Relaxed point defects in Mg3HgTe4 (P-43m)

Each is one defect in a periodic cell, named by the atoms that it adds and removes. Nearby atoms may have rearranged, and its site needn't be the most stable one. Unless it was free, the lattice is the bulk crystal's, which may come from another functional.

One interstitial P atom (Hg6Mg18PTe24, charge +3), relaxed in r2SCAN+rVV10:
49
Lattice="6.459 -6.459 6.459 6.459 -6.459 -6.459 6.459 12.9179 0" pbc="T T T"
Te 8.117 -4.786 -4.823
Te 11.257 -1.663 -4.825
Te 11.27 4.828 -4.762
Mg 9.668 -6.603 -3.234
Mg 6.281 -3.239 -3.238
P 9.69 -3.231 -3.246
Mg 9.701 0.148 -3.236
Mg 12.912 3.228 -3.215
Mg 9.651 6.469 -3.217
Te 11.256 -4.784 -1.69
Te 8.114 -1.664 -1.69
Te 4.837 1.606 -1.706
Te 11.271 -11.227 -1.619
Te 1.694 -1.668 -1.629
Te 14.59 -1.602 -1.624
Te 11.304 1.648 -1.623
Te 8.116 4.764 -1.629
Te 14.534 4.801 -1.628
Te 11.259 8.057 -1.617
Mg 3.229 3.233 -0.177
Hg 6.72 6.703 -0.24
Mg 16.157 -3.171 0.016
Hg 12.965 0.037 -0.012
Mg 16.07 3.195 0.008
Mg 9.768 3.261 0.008
Hg 12.885 6.407 -0.005
Mg 9.682 9.628 0.01
Mg 9.685 -3.222 0.139
Hg 13.172 -6.717 0.273
Hg 6.231 0.23 0.259
Te 11.184 -8.083 1.614
Te 8.06 -4.843 1.62
Te 14.543 -4.747 1.637
Te 4.825 -1.707 1.636
Te 11.312 -1.606 1.621
Te 8.186 1.63 1.617
Te 14.533 1.639 1.679
Te 11.295 4.826 1.682
Te 8.108 8.101 1.698
Mg 9.625 -6.439 3.214
Mg 6.473 -3.275 3.223
Mg 12.891 -3.182 3.226
Mg 9.753 -0.004 3.218
Mg 6.63 3.249 3.218
Mg 9.727 6.464 3.244
Mg 12.912 3.228 3.252
Te 8.084 -1.608 4.741
Te 11.236 1.661 4.848
Hg 12.671 6.194 6.207

One interstitial P atom (Hg6Mg18PTe24, charge +5), relaxed in r2SCAN+rVV10:
49
Lattice="6.459 -6.459 6.459 6.459 -6.459 -6.459 6.459 12.9179 0" pbc="T T T"
Te 8.239 -4.657 -4.721
Te 11.141 -1.779 -4.717
Te 11.268 4.835 -4.718
P 9.69 -3.222 -3.275
Mg 9.698 0.337 -3.252
Mg 9.673 -6.774 -3.249
Mg 6.088 -3.262 -3.242
Mg 12.911 3.232 -3.204
Mg 9.601 6.444 -3.211
Te 11.146 -4.655 -1.845
Te 8.23 -1.788 -1.85
Te 4.864 1.548 -1.745
Te 11.302 -11.205 -1.584
Te 1.68 -1.68 -1.605
Te 14.644 -1.57 -1.603
Te 11.325 1.667 -1.589
Te 8.087 4.74 -1.597
Te 14.52 4.784 -1.597
Te 11.2 8.018 -1.59
Mg 3.239 3.239 -0.364
Hg 6.842 6.819 -0.325
Mg 16.192 -3.151 0.033
Hg 13.003 0.05 -0.022
Mg 16.043 3.156 0.018
Mg 9.801 3.306 0.015
Hg 12.853 6.387 -0.017
Mg 9.642 9.606 0.029
Mg 9.684 -3.218 0.282
Hg 13.256 -6.826 0.37
Hg 6.126 0.35 0.38
Te 11.144 -8.057 1.578
Te 8.033 -4.874 1.612
Te 14.496 -4.71 1.582
Te 4.864 -1.748 1.592
Te 11.347 -1.58 1.616
Te 8.237 1.602 1.574
Te 14.519 1.635 1.699
Te 11.308 4.836 1.707
Te 8.102 8.09 1.744
Mg 9.573 -6.462 3.22
Mg 6.486 -3.299 3.226
Mg 12.882 -3.168 3.231
Mg 9.803 0.009 3.221
Mg 6.825 3.261 3.208
Mg 12.906 3.223 3.254
Mg 9.773 6.492 3.254
Te 8.055 -1.556 4.701
Te 11.241 1.661 4.879
Hg 12.554 6.079 6.127

One interstitial P atom (Hg6Mg18PTe24, charge -2, atomic moments summing to 0.5 μB), loosely relaxed in r2SCAN+rVV10:
49
Lattice="6.459 -6.459 6.459 6.459 -6.459 -6.459 6.459 12.9179 0" pbc="T T T"
Te 7.82 -5.117 -5.113
Te 11.244 4.721 -4.925
Te 8.229 1.51 -4.619
Mg 9.871 6.544 -3.321
Mg 6.911 -3.234 -3.185
Mg 9.733 -0.446 -3.183
Mg 12.915 3.226 -3.235
Mg 9.578 -5.924 -3.074
Mg 12.349 -3.174 -3.101
P 9.519 -3.11 -3.111
Te 8.254 4.818 -1.839
Te 8.125 -8.026 -1.676
Te 4.961 -4.733 -1.659
Te 14.43 -1.738 -1.672
Te 11.254 1.55 -1.683
Te 4.721 1.771 -1.53
Te 11.562 -5.121 -1.26
Te 7.834 -1.339 -1.249
Mg 9.69 -3.25 -0.295
Hg 6.703 6.62 -0.333
Mg 9.762 -9.626 -0.044
Hg 6.481 -6.452 0.016
Mg 16.032 -3.352 -0.016
Mg 3.373 -3.106 0
Hg 12.909 -0.036 -0.002
Mg 9.623 3.145 -0.043
Hg 13.186 -6.75 0.268
Hg 6.21 0.304 0.377
Mg 3.182 3.281 0.439
Te 5.132 5.084 1.349
Te 8.156 8.202 1.548
Te 8.15 -4.773 1.605
Te 11.227 -1.696 1.595
Te 14.62 1.629 1.551
Te 11.213 4.816 1.562
Te 11.369 -8.265 1.811
Te 4.662 -1.489 1.885
Te 8.014 1.85 1.863
Mg 12.909 3.208 3.06
Mg 9.787 -6.404 3.205
Mg 12.895 -3.273 3.221
Mg 6.46 -3.2 3.212
Mg 9.626 -0.034 3.194
Mg 9.53 6.386 3.158
Te 14.643 4.701 4.62
Te 11.255 1.696 4.682
Te 11.174 8.06 4.669
Te 8.225 -1.787 4.863
Hg 12.789 6.204 6.101

One interstitial P atom (Hg6Mg18PTe24, atomic moments summing to 0.5 μB), loosely relaxed in r2SCAN+rVV10:
49
Lattice="6.459 -6.459 6.459 6.459 -6.459 -6.459 6.459 12.9179 0" pbc="T T T"
Hg 12.888 6.437 -6.386
Te 8.185 1.53 -4.857
Te 11.228 4.79 -4.767
Te 7.963 -4.872 -4.623
Mg 9.675 -6.53 -3.169
Mg 12.928 -3.305 -3.192
Mg 9.724 -0.109 -3.212
Mg 12.918 3.248 -3.207
Mg 9.727 6.486 -3.163
Mg 6.402 -3.179 -3.085
Te 11.227 1.668 -1.687
Te 11.226 -4.824 -1.599
Te 14.59 -1.71 -1.628
Te 14.541 4.783 -1.562
Te 8.126 -1.649 -1.542
Te 17.701 1.61 -1.538
Te 8.19 4.85 -1.534
Te 11.224 8.138 -1.537
Te 7.975 11.134 -1.522
P 4.262 0.844 -0.792
Hg 13.042 0.165 -0.193
Hg 12.816 -6.476 0.024
Mg 16.202 -3.296 0
Hg 6.474 0.09 -0.039
Hg 12.893 6.463 0.01
Mg 9.716 -9.649 0.104
Mg 9.697 -3.254 0.117
Mg 3.124 3.053 0.132
Mg 9.697 3.163 0.091
Hg 6.422 6.425 0.052
Mg 9.655 9.676 0.165
Te 11.382 -1.474 1.477
Te 4.822 4.69 1.64
Te 8.055 -4.897 1.7
Te 8.131 1.546 1.725
Te 14.586 1.627 1.672
Te 11.278 4.795 1.677
Te 8.055 8.028 1.727
Te 11.235 -8.035 1.797
Te 4.834 -1.71 1.773
Mg 13.353 -2.91 2.904
Mg 12.873 3.154 3.233
Mg 6.44 -3.298 3.326
Mg 9.691 -0.159 3.288
Mg 9.707 6.424 3.282
Mg 9.564 -6.524 3.452
Te 11.035 -3.914 3.951
Te 11.271 1.543 4.818
Te 8.034 -1.69 4.962

One interstitial P atom (Hg6Mg18PTe24, charge +2, atomic moments summing to 0.5 μB), loosely relaxed in r2SCAN+rVV10:
49
Lattice="6.459 -6.459 6.459 6.459 -6.459 -6.459 6.459 12.9179 0" pbc="T T T"
Te 8.084 -4.797 -4.876
Te 8.097 1.674 -4.769
Te 11.278 4.833 -4.774
P 9.795 -3.334 -3.561
Mg 9.72 -6.513 -3.18
Mg 6.39 -3.193 -3.172
Mg 9.65 0.054 -3.173
Mg 12.907 3.233 -3.195
Mg 9.677 6.485 -3.215
Te 8.135 4.757 -1.653
Te 11.246 -11.223 -1.638
Te 1.715 -1.694 -1.642
Te 8.066 -1.615 -1.577
Te 14.555 -1.619 -1.617
Te 4.857 1.593 -1.636
Te 11.277 1.646 -1.623
Te 14.553 4.815 -1.631
Te 11.277 8.079 -1.611
Te 11.327 -4.861 -1.539
Hg 6.762 6.754 -0.337
Mg 3.225 3.239 -0.217
Hg 12.919 0.016 0.004
Mg 9.734 3.235 0.049
Mg 16.093 3.225 0.041
Hg 12.92 6.438 0.006
Mg 3.265 -3.264 0.059
Mg 9.68 -3.222 0.074
Mg 16.114 -3.19 0.052
Hg 6.457 0.019 0.107
Hg 12.997 -6.549 0.176
Te 8.08 -4.828 1.648
Te 11.278 -1.613 1.647
Te 4.806 4.837 1.58
Te 11.226 -8.112 1.673
Te 4.814 -1.645 1.673
Te 14.534 1.626 1.666
Te 8.119 1.666 1.663
Te 11.295 4.841 1.67
Te 8.09 8.102 1.689
Mg 9.674 -6.422 3.231
Mg 6.471 -3.234 3.22
Mg 12.866 -3.214 3.233
Mg 9.697 0.008 3.218
Mg 12.915 3.232 3.227
Mg 9.694 6.447 3.244
Mg 6.52 3.204 3.279
Te 8.059 -1.586 4.788
Te 11.217 1.69 4.831
Hg 12.632 6.143 6.112

One interstitial P atom (Hg6Mg18PTe24, charge +4, atomic moments summing to 0.6 μB), relaxed in r2SCAN+rVV10:
49
Lattice="6.459 -6.459 6.459 6.459 -6.459 -6.459 6.459 12.9179 0" pbc="T T T"
Te 8.178 -4.724 -4.773
Te 11.2 -1.716 -4.774
Te 11.264 4.825 -4.736
P 9.69 -3.223 -3.266
Mg 9.67 -6.682 -3.239
Mg 6.191 -3.265 -3.238
Mg 9.703 0.24 -3.241
Mg 12.913 3.23 -3.206
Mg 9.626 6.456 -3.214
Te 11.2 -4.713 -1.774
Te 8.172 -1.731 -1.78
Te 4.849 1.576 -1.727
Te 11.292 -11.214 -1.603
Te 1.684 -1.68 -1.62
Te 14.623 -1.581 -1.613
Te 11.315 1.661 -1.602
Te 8.101 4.75 -1.62
Te 14.529 4.792 -1.611
Te 11.226 8.032 -1.599
Mg 3.235 3.236 -0.266
Hg 6.805 6.782 -0.303
Mg 16.17 -3.167 0.025
Hg 12.98 0.037 -0.017
Mg 16.056 3.171 0.011
Mg 9.783 3.287 0.011
Hg 12.873 6.399 -0.01
Mg 9.668 9.624 0.021
Mg 9.684 -3.219 0.197
Hg 13.222 -6.799 0.345
Hg 6.159 0.322 0.348
Te 11.159 -8.085 1.605
Te 8.052 -4.858 1.614
Te 14.518 -4.733 1.611
Te 4.847 -1.725 1.618
Te 11.322 -1.593 1.619
Te 8.213 1.629 1.605
Te 14.527 1.631 1.687
Te 11.3 4.834 1.695
Te 8.109 8.1 1.722
Mg 9.598 -6.453 3.217
Mg 6.488 -3.286 3.222
Mg 12.881 -3.176 3.223
Mg 9.777 0.005 3.222
Mg 12.909 3.224 3.244
Mg 6.72 3.271 3.214
Mg 9.753 6.481 3.249
Te 8.07 -1.582 4.724
Te 11.242 1.665 4.861
Hg 12.591 6.112 6.15

One interstitial F atom (FHg6Mg18Te24, charge +1), loosely relaxed in r2SCAN+rVV10:
49
Lattice="6.459 -6.459 6.459 6.459 -6.459 -6.459 6.459 12.9179 0" pbc="T T T"
Te 6.81 -4.671 -5.873
Te 11.292 -1.618 -4.734
Te 8.045 1.628 -4.671
F 9.37 -4.703 -4.578
Te 11.081 4.56 -4.585
Mg 9.892 -6.091 -3.385
Mg 6.143 -3.136 -3.407
Mg 9.724 0.024 -3.156
Mg 9.665 6.563 -3.203
Mg 12.988 3.167 -3.081
Mg 6.434 3.293 -3.126
Te 8.128 -7.793 -1.878
Te 8.077 -1.795 -1.814
Te 1.802 -1.766 -1.721
Te 4.861 -4.813 -1.632
Te 11.41 -4.722 -1.555
Te 14.681 -1.636 -1.589
Te 8.162 4.864 -1.589
Te 11.374 -10.844 -1.451
Te 11.312 1.628 -1.518
Te 4.826 1.746 -1.454
Hg 6.574 -0.067 -0.142
Mg 9.507 -9.296 0.02
Hg 13.019 -6.463 0
Hg 6.556 -6.409 0.025
Mg 16.071 -3.394 0.039
Mg 9.698 -3.192 0.001
Hg 12.953 -0.076 0.03
Mg 3.34 -3.282 0.091
Mg 9.726 3.267 0.089
Hg 6.527 6.409 0.118
Hg 6.52 11.893 0.194
Mg 3.151 2.991 0.394
Te 14.629 1.691 1.536
Te 4.846 -1.527 1.626
Te 8.125 1.606 1.642
Te 11.092 -7.773 1.674
Te 8.034 -4.659 1.695
Te 11.278 -1.622 1.681
Te 11.384 4.882 1.69
Te 8.233 8.088 1.796
Mg 12.961 3.153 3.191
Mg 6.552 3.28 3.234
Mg 6.602 -2.881 3.274
Mg 9.774 0.079 3.292
Mg 9.628 -6.162 3.371
Mg 9.869 6.463 3.388
Te 11.399 1.658 4.913
Te 8.338 -1.59 4.992

One interstitial F atom (FHg12Mg36Te48, charge -1), relaxed in r2SCAN+rVV10:
97
Lattice="6.459 12.9179 6.459 6.459 6.459 -12.9179 -6.459 12.9179 -6.459" pbc="T T T"
Te 1.373 21.007 -17.712
Mg 0.083 16.189 -16.123
Te 1.859 17.83 -14.751
Te 4.832 27.481 -14.503
Te 4.806 21.012 -14.279
Hg 0.164 19.246 -13.054
Mg 3.231 16.167 -12.988
Mg 3.231 9.688 -12.884
Hg 0.004 12.952 -12.91
Hg 6.516 19.317 -12.814
Mg 3.189 22.649 -12.792
Te 4.822 11.322 -11.305
Te 8.057 14.549 -11.274
Te 1.649 14.601 -11.288
Te -1.589 17.762 -11.31
Te 1.586 20.989 -11.252
Te 8.085 27.427 -11.281
Te 4.792 17.698 -11.249
Te 8.127 21.031 -11.234
Te 4.842 24.25 -11.246
Mg 3.218 6.443 -9.658
Mg -3.237 12.917 -9.662
Mg 3.212 12.92 -9.72
Mg 6.426 16.114 -9.668
Mg -0.019 16.153 -9.681
Mg 9.691 19.349 -9.682
Mg 3.218 19.377 -9.698
Mg 6.445 22.61 -9.684
Mg 9.686 25.807 -9.671
Mg 3.249 25.87 -9.663
Mg 6.34 9.711 -9.622
Mg 9.662 12.98 -9.638
Te 1.708 11.168 -8.154
Te 8.102 11.247 -8.093
Te -1.607 14.519 -8.095
Te 4.78 14.535 -8.082
Te 1.649 17.73 -8.095
Te 8.091 17.707 -8.094
Te 4.804 21.016 -8.103
Te 11.242 21.034 -8.12
Te 1.643 24.207 -8.099
Te 8.083 24.182 -8.066
Te 4.84 27.529 -8.096
Te 4.805 8.036 -8.031
Hg 0.09 12.819 -6.534
Hg 6.462 12.884 -6.485
Hg 12.806 19.321 -6.497
Hg 6.451 19.367 -6.472
Hg 0.09 19.499 -6.527
Mg 3.251 22.637 -6.456
Mg 3.235 3.251 -6.438
Mg 3.22 9.616 -6.398
Mg 3.21 16.134 -6.428
Mg 9.669 16.129 -6.425
Mg -2.914 15.822 -5.987
Te 1.634 8.036 -4.756
Te -1.599 11.248 -4.848
Te 4.8 11.276 -4.815
Te 1.637 14.505 -4.824
Te 8.069 14.538 -4.804
Te 4.809 17.734 -4.811
Te 11.248 17.697 -4.775
Te -1.613 17.996 -4.831
Te 8.097 20.988 -4.815
Te 1.702 21.05 -4.787
Te 4.83 24.211 -4.803
F -1.866 14.772 -4.577
Mg -2.909 13.351 -3.535
Mg -0.457 15.829 -3.523
Mg 0.052 3.262 -3.164
Mg 3.226 6.355 -3.178
Mg -0.014 9.664 -3.206
Mg 6.442 9.701 -3.226
Mg 3.211 12.898 -3.207
Mg 6.435 16.135 -3.219
Mg 3.15 19.281 -3.184
Mg -0.006 22.584 -3.214
Mg 6.428 22.557 -3.234
Te 1.497 17.537 -1.801
Te 4.787 8.118 -1.666
Te 4.761 20.979 -1.651
Te -1.611 8.037 -1.615
Te 1.638 11.251 -1.61
Te 4.791 14.554 -1.624
Te 8.065 17.728 -1.621
Te 1.624 24.188 -1.624
Te 1.844 4.605 -1.514
Hg 0.149 6.329 -0.112
Hg 0.112 19.268 -0.102
Mg 3.229 9.656 0.041
Hg 6.466 12.941 0.006
Mg 3.167 16.178 -0.037
Hg 6.417 19.384 0.022
Mg 3.213 22.591 0.023
Te 4.837 11.262 1.641
Te 8.106 14.568 1.658
Te 4.809 17.689 1.654

One interstitial F atom (FHg12Mg36Te48, atomic moments summing to 0.6 μB), relaxed in r2SCAN+rVV10:
97
Lattice="6.459 12.9179 6.459 6.459 6.459 -12.9179 -6.459 12.9179 -6.459" pbc="T T T"
Te 1.388 20.986 -17.725
Mg 0.096 16.202 -16.14
Te 1.847 17.841 -14.726
Te 4.847 27.491 -14.51
Te 4.825 20.979 -14.272
Mg 3.25 16.164 -12.994
Hg 0.149 19.279 -13.038
Mg 3.225 9.684 -12.886
Hg 0.003 12.952 -12.92
Hg 6.561 19.288 -12.808
Mg 3.219 22.66 -12.815
Te 4.821 11.313 -11.306
Te 1.653 14.594 -11.299
Te 8.073 14.552 -11.287
Te 4.805 17.692 -11.25
Te -1.586 17.765 -11.304
Te 1.604 21.003 -11.268
Te 8.128 21.027 -11.234
Te 4.849 24.26 -11.249
Mg 3.22 6.451 -9.668
Mg -3.232 12.933 -9.67
Mg 3.209 12.917 -9.717
Mg 6.435 16.105 -9.669
Mg -0.002 16.157 -9.686
Mg 9.693 19.349 -9.68
Mg 3.228 19.386 -9.711
Mg 6.444 22.613 -9.692
Mg 9.685 25.806 -9.671
Mg 3.255 25.892 -9.671
Mg 6.364 9.711 -9.644
Mg 9.68 12.994 -9.645
Te 1.693 11.15 -8.152
Te 8.124 11.247 -8.115
Te -1.59 14.514 -8.096
Te 4.787 14.525 -8.083
Te 1.665 17.729 -8.102
Te 8.086 17.712 -8.099
Te 4.805 21.019 -8.108
Te 11.244 21.033 -8.119
Te 1.652 24.221 -8.105
Te 8.081 24.176 -8.069
Te 4.854 27.54 -8.098
Te 4.816 8.04 -8.048
Hg 0.103 12.828 -6.535
Hg 6.473 12.875 -6.49
Hg 12.801 19.313 -6.515
Hg 6.441 19.37 -6.475
Hg 0.115 19.506 -6.542
Mg 3.251 22.646 -6.467
Mg 3.241 3.263 -6.448
Mg 3.225 9.61 -6.401
Mg 3.221 16.129 -6.433
Mg 9.674 16.14 -6.442
Mg -2.894 15.831 -5.991
Te 1.638 8.021 -4.768
Te -1.599 11.237 -4.844
Te 4.798 11.276 -4.823
Te 1.639 14.498 -4.826
Te 8.076 14.544 -4.824
Te 4.808 17.733 -4.812
Te 11.253 17.702 -4.784
Te -1.595 18.005 -4.833
Te 8.093 20.985 -4.82
Te 1.707 21.051 -4.791
Te 4.825 24.213 -4.808
F -1.858 14.793 -4.58
Mg -2.891 13.363 -3.552
Mg -0.452 15.834 -3.532
Mg 0.056 3.263 -3.16
Mg 3.226 6.363 -3.17
Mg 0 9.652 -3.212
Mg 6.457 9.72 -3.238
Mg 3.226 12.901 -3.21
Mg 6.449 16.137 -3.232
Mg 3.142 19.279 -3.187
Mg 6.415 22.55 -3.245
Mg 0.004 22.596 -3.225
Te 1.487 17.522 -1.797
Te 4.815 8.114 -1.68
Te 4.762 20.968 -1.654
Te -1.602 8.027 -1.618
Te 1.659 11.229 -1.619
Te 4.801 14.565 -1.635
Te 8.074 17.733 -1.632
Te 1.637 24.191 -1.631
Te 1.85 4.599 -1.505
Hg 0.155 6.33 -0.104
Hg 0.119 19.283 -0.114
Mg 3.26 9.654 0.036
Hg 6.472 12.956 0.004
Mg 3.174 16.175 -0.037
Hg 6.415 19.368 0.012
Mg 3.22 22.592 0.01
Te 4.846 11.273 1.638
Te 8.111 14.579 1.65
Te 1.633 20.97 1.632
Te 4.812 17.684 1.66

One interstitial Al atom (AlHg6Mg18Te24, charge +1), loosely relaxed in r2SCAN+rVV10:
49
Lattice="6.459 -6.459 6.459 6.459 -6.459 -6.459 6.459 12.9179 0" pbc="T T T"
Te 8.057 -4.85 -4.855
Te 8.078 1.668 -4.77
Te 11.26 4.856 -4.777
Mg 6.398 -3.287 -3.267
Mg 9.75 0.058 -3.268
Mg 6.45 3.272 -3.191
Mg 12.877 3.251 -3.194
Mg 9.683 6.498 -3.192
Mg 9.582 -6.48 -3.136
Mg 12.938 -3.118 -3.139
Te 8.28 -1.819 -1.818
Te 11.236 -11.214 -1.638
Te 4.804 -4.79 -1.582
Te 11.303 -4.842 -1.611
Te 14.564 -1.574 -1.566
Te 4.83 1.627 -1.572
Te 11.259 1.652 -1.592
Te 14.496 4.815 -1.563
Te 8.083 4.861 -1.626
Hg 6.711 -0.254 -0.26
Hg 19.288 -0.001 -0.039
Mg 3.136 3.33 -0.012
Mg 9.655 3.268 -0.005
Hg 6.477 6.561 -0.038
Mg 9.641 9.729 0.005
Hg 12.902 -6.445 0.097
Mg 9.725 -3.284 0.07
Mg 16.13 -3.192 0.058
Hg 12.895 0.037 0.074
Mg 16.115 3.244 0.05
Hg 12.853 6.459 0.07
Al 4.98 1.481 1.477
Te 4.833 -1.564 1.616
Te 8.025 1.634 1.617
Te 4.858 4.872 1.597
Te 11.245 -8.077 1.685
Te 8.065 -4.803 1.679
Te 11.242 -1.625 1.684
Te 14.535 1.664 1.694
Te 11.21 4.824 1.687
Te 8.076 8.158 1.67
Mg 6.44 -3.197 3.247
Mg 9.661 0.029 3.25
Mg 9.642 -6.449 3.266
Mg 12.878 3.249 3.25
Mg 9.654 6.507 3.251
Te 8.04 -1.575 4.815
Te 11.218 1.686 4.834
Te 14.515 4.839 4.83

One interstitial Al atom (AlHg6Mg18Te24, charge -1), relaxed in r2SCAN+rVV10:
49
Lattice="6.459 -6.459 6.459 6.459 -6.459 -6.459 6.459 12.9179 0" pbc="T T T"
Te 7.931 -4.901 -4.881
Te 11.306 -1.505 -4.871
Te 8.058 1.685 -4.775
Te 11.199 4.802 -4.787
Mg 9.737 -6.254 -3.263
Mg 6.352 -3.3 -3.287
Mg 9.751 0.112 -3.268
Mg 12.727 -3.218 -3.205
Mg 12.903 3.301 -3.189
Mg 9.666 6.523 -3.239
Te 8.495 -2.045 -2.087
Te 4.681 1.801 -1.85
Te 8.101 -7.985 -1.664
Te 8.107 4.839 -1.675
Te 14.463 -1.621 -1.627
Te 17.662 1.611 -1.576
Te 11.244 1.737 -1.594
Te 11.204 8.137 -1.591
Te 11.339 -4.875 -1.452
Hg 6.906 -0.469 -0.404
Hg 6.515 6.495 -0.052
Mg 9.637 -9.617 -0.015
Mg 16.068 -3.207 0.002
Hg 12.927 0.071 -0.017
Hg 12.901 6.462 -0.024
Hg 13.008 -6.566 0.071
Mg 9.723 -3.249 0.087
Mg 9.659 3.309 0.065
Mg 9.638 9.714 0.084
Mg 3.326 3.095 0.174
Al 5.482 0.975 1.062
Te 7.986 -4.753 1.634
Te 11.216 -1.492 1.628
Te 11.212 -8.077 1.675
Te 14.529 1.713 1.651
Te 11.262 4.904 1.676
Te 8.035 8.118 1.685
Te 4.644 -1.815 1.93
Te 8.226 1.868 1.906
Mg 9.596 -6.389 3.186
Mg 12.848 -3.114 3.17
Mg 12.865 3.263 3.236
Mg 9.613 6.476 3.266
Mg 6.446 -3.246 3.387
Mg 9.649 0.026 3.352
Te 14.564 4.804 4.8
Te 8.17 -1.716 4.94
Te 11.274 1.691 4.87
Hg 12.83 6.338 6.405

One interstitial Al atom (AlHg6Mg18Te24, atomic moments summing to 0.6 μB), relaxed in r2SCAN+rVV10:
49
Lattice="6.459 -6.459 6.459 6.459 -6.459 -6.459 6.459 12.9179 0" pbc="T T T"
Te 7.983 -4.899 -4.869
Te 8.079 1.661 -4.779
Te 11.216 4.83 -4.796
Mg 6.385 -3.313 -3.285
Mg 9.773 0.079 -3.281
Mg 9.654 -6.367 -3.193
Mg 12.819 -3.188 -3.193
Mg 12.875 3.285 -3.194
Mg 9.676 6.517 -3.221
Te 8.415 -1.955 -1.966
Te 4.759 1.706 -1.737
Te 8.098 4.859 -1.653
Te 8.065 -8.046 -1.617
Te 14.503 -1.611 -1.614
Te 11.251 1.693 -1.592
Te 17.669 1.664 -1.626
Te 11.231 8.137 -1.587
Te 11.346 -4.885 -1.534
Hg 6.833 -0.38 -0.362
Hg 6.497 6.558 -0.062
Mg 16.088 -3.202 0.022
Hg 12.913 0.042 0.019
Mg 9.658 3.294 0.021
Mg 16.103 3.27 0.014
Hg 12.875 6.465 0.022
Mg 9.632 9.731 0.03
Hg 12.978 -6.538 0.08
Mg 9.76 -3.295 0.068
Mg 3.271 3.179 0.133
Al 5.329 1.135 1.171
Te 8.036 -4.776 1.647
Te 4.881 4.931 1.588
Te 11.237 -8.094 1.678
Te 11.242 -1.576 1.656
Te 14.528 1.686 1.664
Te 11.226 4.872 1.676
Te 8.051 8.16 1.672
Te 4.744 -1.7 1.772
Te 8.156 1.737 1.766
Mg 9.619 -6.433 3.209
Mg 12.902 -3.158 3.213
Mg 12.866 3.259 3.226
Mg 9.614 6.496 3.249
Mg 6.463 -3.225 3.323
Mg 9.666 -0.006 3.313
Te 11.238 1.696 4.834
Te 14.529 4.824 4.804
Te 8.142 -1.688 4.903
Hg 12.81 6.404 6.398

One interstitial Al atom (AlHg12Mg36Te48, charge +3), loosely relaxed in r2SCAN+rVV10:
97
Lattice="6.459 12.9179 6.459 6.459 6.459 -12.9179 -6.459 12.9179 -6.459" pbc="T T T"
Te 1.691 21.065 -17.675
Mg 3.217 19.216 -16.135
Al 3.225 22.606 -16.144
Te 4.794 14.541 -14.575
Te 4.759 21.068 -14.612
Te 1.596 17.719 -14.527
Mg 3.205 16.103 -12.953
Hg -0.002 12.94 -12.936
Hg 6.412 12.967 -12.935
Hg -0.05 19.358 -12.89
Hg 6.492 25.879 -12.875
Mg 3.219 22.591 -12.759
Te 4.809 11.288 -11.296
Te 1.639 14.56 -11.277
Te -1.669 17.711 -11.284
Te 4.784 17.709 -11.295
Te 4.838 24.214 -11.276
Te 1.602 20.98 -11.246
Te 8.125 27.477 -11.241
Mg 6.31 9.682 -9.679
Mg 3.18 12.875 -9.713
Mg 9.697 13.075 -9.672
Mg -0.04 16.12 -9.727
Mg 6.483 16.183 -9.686
Mg 3.24 19.368 -9.687
Mg 6.464 29.032 -9.679
Mg 6.413 22.615 -9.642
Mg 3.232 25.773 -9.638
Te 4.772 14.585 -8.176
Te 4.789 8.072 -8.085
Te 8.155 11.223 -8.148
Te 1.628 11.262 -8.111
Te -1.637 14.534 -8.108
Te 1.635 17.688 -8.135
Te 8.096 17.782 -8.113
Te 4.785 21.006 -8.09
Te 11.255 21.093 -8.116
Te 1.623 24.169 -8.064
Te 8.082 24.188 -8.097
Te 4.8 27.473 -8.116
Hg 0.347 19.75 -6.81
Mg -3.24 16.149 -6.6
Mg 3.18 9.666 -6.487
Hg 0.013 12.9 -6.474
Mg 3.239 16.169 -6.452
Mg 9.66 16.176 -6.489
Hg 6.458 19.413 -6.451
Mg 3.257 22.628 -6.431
Mg 9.637 22.618 -6.43
Hg 6.112 13.305 -6.132
Te 1.637 8.094 -4.815
Te 4.799 11.236 -4.838
Te -1.63 11.263 -4.839
Te 1.666 14.538 -4.844
Te 8.16 14.561 -4.788
Te -1.697 17.683 -4.757
Te 4.857 17.711 -4.839
Te 11.249 17.714 -4.779
Te 1.68 21.023 -4.762
Te 8.083 21.026 -4.801
Te 4.837 24.215 -4.823
Mg 3.193 6.412 -3.265
Mg -0.024 22.632 -3.261
Mg 3.235 25.848 -3.27
Mg -0.039 9.638 -3.249
Mg 6.467 9.711 -3.223
Mg 3.245 12.915 -3.236
Mg 0.153 16.146 -3.221
Mg 6.489 16.163 -3.211
Mg 3.285 19.318 -3.229
Mg 9.641 19.385 -3.226
Mg 6.432 22.609 -3.228
Te 4.756 8.114 -1.694
Te 1.648 11.238 -1.695
Te 4.833 14.546 -1.676
Te 4.801 21.016 -1.652
Te 1.681 24.171 -1.666
Te 1.598 4.839 -1.637
Te 8.095 17.748 -1.626
Te 1.648 17.767 -1.613
Te -1.608 21.054 -1.609
Mg 3.283 16.16 -0.051
Mg 3.25 9.71 0.016
Hg 6.466 12.945 -0.004
Mg 9.676 16.137 -0.023
Hg 6.443 19.392 -0.008
Mg 3.232 22.568 0.015
Hg 0.359 12.604 0.328
Te 1.628 8.126 1.623
Te 4.807 11.319 1.637
Te 1.648 14.645 1.641
Te 8.103 14.56 1.629
Te 4.821 17.732 1.624
Mg 3.22 12.964 3.217
Mg 6.483 16.162 3.184
Mg 3.232 19.326 3.232
Hg 6.103 12.581 6.102
